Relaxed surfaces of NiHfTe2 (Cmce)

Miller indices refer to the conventional cell with roughly a = 8.0 Å, b = 15.5 Å, c = 6.7 Å. A slab's termination, or an adsorbate's site, needn't be the most stable one. Unless it was free, the lattice is the bulk crystal's, which may come from another functional.

A (010) slab (8 Hf, 8 Ni and 16 Te atoms), relaxed in r2SCAN+rVV10:
32
Lattice="6.6245 0 0 0 7.9712 0 0 0 27.0609" pbc="T T F"
Te 4.968 1.993 7.49
Te 4.968 5.978 7.49
Te 1.581 0 8.22
Te 1.731 3.986 8.22
Ni 5.667 0 8.967
Ni 4.27 3.986 8.967
Hf 3.313 1.68 9.828
Hf 6.623 2.306 9.828
Hf 6.623 5.665 9.828
Hf 3.313 6.292 9.828
Ni 0.953 0 10.701
Ni 2.36 3.986 10.701
Te 5.041 0 11.438
Te 4.895 3.986 11.438
Te 1.656 1.993 12.17
Te 1.656 5.978 12.17
Te 4.968 1.993 14.891
Te 4.968 5.978 14.891
Te 1.729 0 15.623
Te 1.583 3.986 15.623
Ni 4.265 0 16.36
Ni 5.672 3.986 16.36
Hf 0.001 1.68 17.233
Hf 3.311 2.306 17.233
Hf 3.311 5.665 17.233
Hf 0.001 6.292 17.233
Ni 2.355 0 18.094
Ni 0.957 3.986 18.094
Te 4.894 0 18.841
Te 5.043 3.986 18.841
Te 1.656 1.993 19.571
Te 1.656 5.978 19.571
